Relaxed crystal structures

CaAlGeH (P3m1), relaxed in r2SCAN+rVV10:
{"group": "P3m1", "cell": {"a": 4.139, "c": 4.724}, "sites": [["Ca", "1a", 0, 0, 0], ["Al", "1b", "1/3", "2/3", 0.4563], ["Ge", "1c", "2/3", "1/3", 0.5748], ["H", "1b", "1/3", "2/3", 0.0911]]}

NaAlS2 (P3m1), relaxed in r2SCAN+rVV10:
{"group": "P3m1", "cell": {"a": 3.799, "c": 6.781}, "sites": [["Na", "1a", 0, 0, 0], ["Al", "1b", "1/3", "2/3", 0.5098], ["S", "1c", "2/3", "1/3", 0.6616], ["S", "1b", "1/3", "2/3", 0.2037]]}

AgAlSe2 (P3m1), relaxed in r2SCAN+rVV10:
{"group": "P3m1", "cell": {"a": 3.704, "c": 7.107}, "sites": [["Al", "1a", 0, 0, 0], ["Se", "1b", "1/3", "2/3", 0.185], ["Ag", "1b", "1/3", "2/3", 0.5406], ["Se", "1c", "2/3", "1/3", 0.7894]]}

GaAl (P3m1), relaxed in r2SCAN+rVV10:
{"group": "P3m1", "cell": {"a": 2.868, "c": 9.319}, "sites": [["Al", "1a", 0, 0, 0], ["Al", "1b", "1/3", "2/3", 0.2448], ["Ga", "1c", "2/3", "1/3", 0.4931], ["Ga", "1b", "1/3", "2/3", 0.751]]}

BaSrAlGe (P3m1), relaxed in r2SCAN+rVV10:
{"group": "P3m1", "cell": {"a": 4.292, "c": 9.19}, "sites": [["Al", "1a", 0, 0, 0], ["Ge", "1c", "2/3", "1/3", 0.0677], ["Sr", "1b", "1/3", "2/3", 0.2862], ["Ba", "1b", "1/3", "2/3", 0.7575]]}

BaSrPdAl (P3m1), relaxed in r2SCAN:
{"group": "P3m1", "cell": {"a": 4.433, "c": 8.938}, "sites": [["Al", "1a", 0, 0, 0], ["Pd", "1c", "2/3", "1/3", 0.0017], ["Sr", "1b", "1/3", "2/3", 0.2383], ["Ba", "1b", "1/3", "2/3", 0.7427]]}

BaSrPtAl (P3m1), relaxed in r2SCAN+rVV10:
{"group": "P3m1", "cell": {"a": 4.35, "c": 8.881}, "sites": [["Al", "1a", 0, 0, 0], ["Pt", "1c", "2/3", "1/3", -0.0013], ["Sr", "1b", "1/3", "2/3", 0.2414], ["Ba", "1b", "1/3", "2/3", 0.7383]]}

AgAlSeS (P3m1), relaxed in r2SCAN+rVV10:
{"group": "P3m1", "cell": {"a": 3.603, "c": 6.971}, "sites": [["Al", "1a", 0, 0, 0], ["S", "1b", "1/3", "2/3", 0.1727], ["Ag", "1b", "1/3", "2/3", 0.5196], ["Se", "1c", "2/3", "1/3", 0.7822]]}

KAlPH (P3m1), relaxed in r2SCAN:
{"group": "P3m1", "cell": {"a": 3.94, "c": 5.998}, "sites": [["K", "1a", 0, 0, 0], ["Al", "1b", "1/3", "2/3", 0.4772], ["P", "1c", "2/3", "1/3", 0.5977], ["H", "1b", "1/3", "2/3", 0.2011]]}

KAlPH (P3m1), relaxed in r2SCAN+rVV10:
{"group": "P3m1", "cell": {"a": 3.934, "c": 5.924}, "sites": [["K", "1a", 0, 0, 0], ["Al", "1b", "1/3", "2/3", 0.4744], ["P", "1c", "2/3", "1/3", 0.5962], ["H", "1b", "1/3", "2/3", 0.1951]]}

KAuAlP (P3m1), relaxed in r2SCAN:
{"group": "P3m1", "cell": {"a": 3.917, "c": 7.889}, "sites": [["K", "1a", 0, 0, 0], ["Al", "1b", "1/3", "2/3", 0.603], ["P", "1c", "2/3", "1/3", 0.6968], ["Au", "1b", "1/3", "2/3", 0.2939]]}

LiAlPH (P3m1), relaxed in r2SCAN+rVV10:
{"group": "P3m1", "cell": {"a": 3.748, "c": 5.174}, "sites": [["Li", "1a", 0, 0, 0], ["Al", "1b", "1/3", "2/3", 0.5224], ["P", "1c", "2/3", "1/3", 0.6943], ["H", "1b", "1/3", "2/3", 0.2017]]}
